Relaxed surfaces of RuIr4Te6Se4 (C2/m)

Miller indices refer to the conventional cell with roughly a = 27.4 Å, b = 3.9 Å, c = 6.3 Å, beta = 91.7°. A slab's termination, or an adsorbate's site, needn't be the most stable one. Unless it was free, the lattice is the bulk crystal's, which may come from another functional.

A (401) slab (12 Ir, 3 Ru, 12 Se and 18 Te atoms), relaxed in r2SCAN+rVV10:
45
Lattice="3.9274 0 0 1.9637 18.8155 0 0 0 28.4225" pbc="T T F"
Te 1.964 17.296 7.926
Te 1.964 10.882 8.019
Te 3.927 14.614 8.64
Se 3.927 7.233 8.836
Ir 3.927 9.698 9.48
Se 1.964 4.225 9.574
Ir 1.964 13.095 9.743
Ru 3.927 17.333 9.684
Ir 3.927 2.74 10.142
Te 1.964 1.044 10.265
Ir 1.964 6.628 10.415
Se 3.927 11.838 10.486
Se 1.964 9.028 10.839
Te 1.964 17.008 11.342
Te 3.927 6.28 12.048
Te 1.964 14.303 11.981
Te 3.927 3.494 12.546
Te 1.964 0.613 13.295
Se 3.927 11.481 13.261
Ir 3.927 13.948 13.611
Ir 1.964 17.812 13.855
Se 1.964 8.64 13.972
Ru 1.964 3.053 14.211
Se 3.927 16.282 14.451
Ir 3.927 7.11 14.567
Ir 1.964 10.973 14.811
Te 1.964 5.493 15.127
Se 1.964 13.44 15.162
Te 3.927 2.612 15.876
Te 3.927 10.618 16.441
Te 1.964 18.642 16.374
Te 3.927 7.914 17.08
Se 3.927 15.894 17.583
Se 1.964 13.083 17.936
Ir 3.927 18.293 18.007
Te 1.964 5.062 18.157
Ir 3.927 3.366 18.281
Ru 1.964 7.588 18.739
Ir 3.927 11.827 18.68
Se 1.964 1.882 18.848
Ir 1.964 15.224 18.942
Se 1.964 17.688 19.587
Te 1.964 10.307 19.783
Te 3.927 14.039 20.403
Te 3.927 7.626 20.496

A (401) slab (12 Ir, 3 Ru, 12 Se and 18 Te atoms), relaxed in r2SCAN+rVV10:
45
Lattice="3.9274 0 0 1.9637 18.8155 0 0 0 27.7697" pbc="T T F"
Te 1.963 12.094 7.263
Te 1.964 9.294 7.496
Te 3.928 6.242 8.351
Se 1.964 17.232 8.576
Se 3.927 3.14 9.082
Ir 1.964 4.635 9.079
Ir 3.927 0.777 9.168
Se 3.927 14.463 9.19
Ru 3.928 8.748 9.296
Ir 1.964 12.851 9.784
Te 3.928 11.193 10.125
Ir 3.927 16.803 10.213
Se 1.963 0.47 10.486
Te 1.964 8.216 10.896
Te 1.964 5.391 11.475
Te 1.964 16.47 11.839
Te 1.964 13.658 12.234
Se 3.927 2.63 13.013
Te 3.927 10.693 12.955
Ir 3.927 5.126 13.108
Ir 1.964 9.042 13.369
Se 3.927 18.763 13.843
Se 3.927 7.479 13.926
Ru 3.927 13.121 13.885
Ir 1.964 17.2 14.4
Ir 1.964 2.301 14.662
Se 1.964 4.797 14.757
Te 3.927 15.549 14.815
Te 1.964 12.584 15.536
Te 1.964 9.773 15.931
Te 3.927 2.036 16.295
Te 1.964 18.026 16.874
Se 3.928 6.957 17.284
Ir 3.928 9.439 17.557
Te 3.927 15.049 17.644
Ir 1.964 13.392 17.985
Ru 3.927 17.494 18.473
Ir 1.964 6.649 18.602
Se 3.928 11.779 18.579
Ir 3.927 2.791 18.691
Se 1.964 4.287 18.688
Se 1.964 9.01 19.193
Te 1.964 1.185 19.419
Te 1.963 16.948 20.274
Te 1.964 14.149 20.506

A (201) slab (8 Ir, 2 Ru, 8 Se and 12 Te atoms), relaxed in r2SCAN+rVV10 with the first 9 atoms held:
30
Lattice="3.9274 0 0 1.9637 15.1442 0 0 0 26.1641" pbc="T T F"
Ir 3.927 1.008 11.115
Ir 3.927 12.985 11.797
Se 1.964 0.219 12.593
Ir 1.964 4.636 12.625
Se 3.927 2.953 12.69
Te 3.927 6.325 12.73
Te 1.964 9.423 12.874
Te 1.964 12.266 13.29
Ru 3.927 8.396 14.288
Te 1.964 6.055 7.009
Ru 3.927 5.634 8.622
Te 1.964 1.712 9.559
Te 1.964 4.535 10.015
Te 3.927 7.68 10.06
Se 3.927 10.931 10.321
Se 1.964 13.783 10.322
Ir 1.964 9.357 10.375
Te 1.964 4.584 15.303
Se 3.927 13.92 15.393
Te 1.964 7.432 15.693
Se 3.927 1.547 15.766
Ir 1.964 12.428 15.847
Te 3.927 10.623 16.076
Ir 3.927 3.78 16.782
Ir 1.964 0.554 16.949
Te 1.964 14.15 18.038
Se 1.964 2.785 18.15
Ir 1.964 7.397 18.173
Se 3.927 5.83 18.258
Te 3.927 9.093 18.617

A (201) slab (8 Ir, 2 Ru, 8 Se and 12 Te atoms), relaxed in r2SCAN+rVV10 with the first 9 atoms held:
30
Lattice="3.9274 0 0 1.9637 15.1442 0 0 0 26.1641" pbc="T T F"
Ir 3.927 1.008 11.115
Ir 3.927 12.985 11.797
Se 1.964 0.219 12.593
Ir 1.964 4.636 12.625
Se 3.927 2.953 12.69
Te 3.927 6.325 12.73
Te 1.964 9.423 12.874
Te 1.964 12.266 13.29
Ru 3.927 8.396 14.288
Te 1.964 5.775 6.957
Ru 3.927 5.606 8.624
Te 1.964 1.703 9.557
Te 1.964 4.528 10.022
Te 3.927 7.69 10.026
Se 3.927 10.936 10.321
Se 1.964 13.783 10.32
Ir 1.964 9.375 10.376
Te 1.964 4.597 15.304
Se 3.927 13.926 15.394
Te 1.964 7.442 15.696
Se 3.927 1.559 15.767
Ir 1.964 12.435 15.847
Te 3.927 10.627 16.077
Ir 3.927 3.788 16.781
Ir 1.964 0.565 16.949
Te 1.964 14.155 18.037
Se 1.964 2.794 18.149
Ir 1.964 7.406 18.176
Se 3.927 5.838 18.264
Te 3.927 9.099 18.624

A (001) slab (8 Ir, 2 Ru, 8 Se and 12 Te atoms), relaxed in r2SCAN+rVV10 with the first 13 atoms held:
30
Lattice="3.9274 0 0 1.9637 13.5828 0 0 0 26.1355" pbc="T T F"
Te 3.927 1.414 10.854
Se 1.964 9.666 11.167
Ir 1.964 2.906 11.654
Ir 3.927 11.223 11.811
Se 3.927 4.462 12.297
Te 1.964 12.714 12.611
Se 1.964 6.907 13.525
Te 1.964 1.887 14.033
Te 3.927 10.013 14.183
Ir 3.927 5.573 14.539
Ru 3.927 0.364 14.89
Ir 1.964 8.737 15.24
Te 1.964 4.297 15.597
Se 1.963 6.667 7.237
Te 1.963 1.658 7.595
Te 3.927 9.796 7.86
Ir 3.927 5.447 8.313
Ru 3.927 0.249 8.651
Ir 1.963 8.508 9.039
Te 1.963 4.073 9.26
Te 3.927 12.245 9.377
Se 3.927 7.192 9.958
Te 3.927 12.47 15.718
Se 3.927 7.385 16.263
Te 3.927 1.595 17.251
Se 1.964 10.026 17.406
Ir 1.964 3.191 17.869
Ir 3.927 11.468 17.981
Se 3.927 4.318 18.884
Te 1.963 12.859 19.058

A (510) slab (16 Ir, 4 Ru, 16 Se and 24 Te atoms), relaxed in r2SCAN+rVV10:
60
Lattice="6.3175 0 0 -0.3912 16.7554 0 0 0 25.8037" pbc="T T F"
Te 1.962 6.499 7.342
Te 0.51 3.107 7.394
Te 0.542 9.903 7.406
Se 2.19 13.142 7.607
Se 0.835 16.277 7.55
Ru 6.047 7.551 8.172
Ir 2.758 4.17 8.274
Ir 2.753 10.893 8.268
Ir 0.089 14.113 8.331
Ir 5.815 0.956 8.452
Te 5.144 5.091 8.662
Te 3.66 8.452 8.664
Te 5.21 11.824 8.724
Se 3.538 1.818 8.891
Se 4.446 15.447 9.112
Te 0.466 7.613 10.545
Te 1.916 4.267 10.624
Se 2.131 10.906 10.619
Se 0.837 14.036 10.615
Te 0.437 0.916 10.742
Ir 2.784 8.534 11.194
Ir -0.131 11.802 11.191
Ru 5.943 5.239 11.257
Ir 2.76 1.945 11.396
Ir 5.354 15.452 11.539
Te 3.626 6.189 11.936
Te 5.138 9.547 11.887
Te 5.098 2.869 12.045
Se 3.06 16.322 12.125
Se 4.374 13.207 12.204
Se 0.77 11.744 13.6
Se 2.084 8.629 13.679
Te 0.437 5.327 13.758
Te 1.909 2.007 13.868
Te 0.006 15.403 13.917
Ir -0.21 9.499 14.265
Ir 2.775 6.25 14.408
Ru 5.909 2.956 14.546
Ir 5.275 13.149 14.612
Ir 2.36 16.416 14.61
Te 5.098 7.279 15.062
Te 3.619 3.928 15.18
Se 4.307 10.915 15.189
Se 3.013 14.044 15.185
Te 5.069 0.583 15.259
Se 0.698 9.504 16.692
Se 1.997 6.377 16.912
Te 0.391 3.104 17.142
Te -0.066 13.127 17.08
Te 1.484 16.498 17.14
Ir 6.038 7.239 17.352
Ir 2.777 4.025 17.53
Ir 5.055 10.837 17.472
Ir 2.391 14.058 17.536
Ru 5.806 0.644 17.632
Se 2.954 11.808 18.197
Se 4.309 8.674 18.254
Te 5.025 5.088 18.409
Te 4.602 15.048 18.398
Te 3.573 1.696 18.461
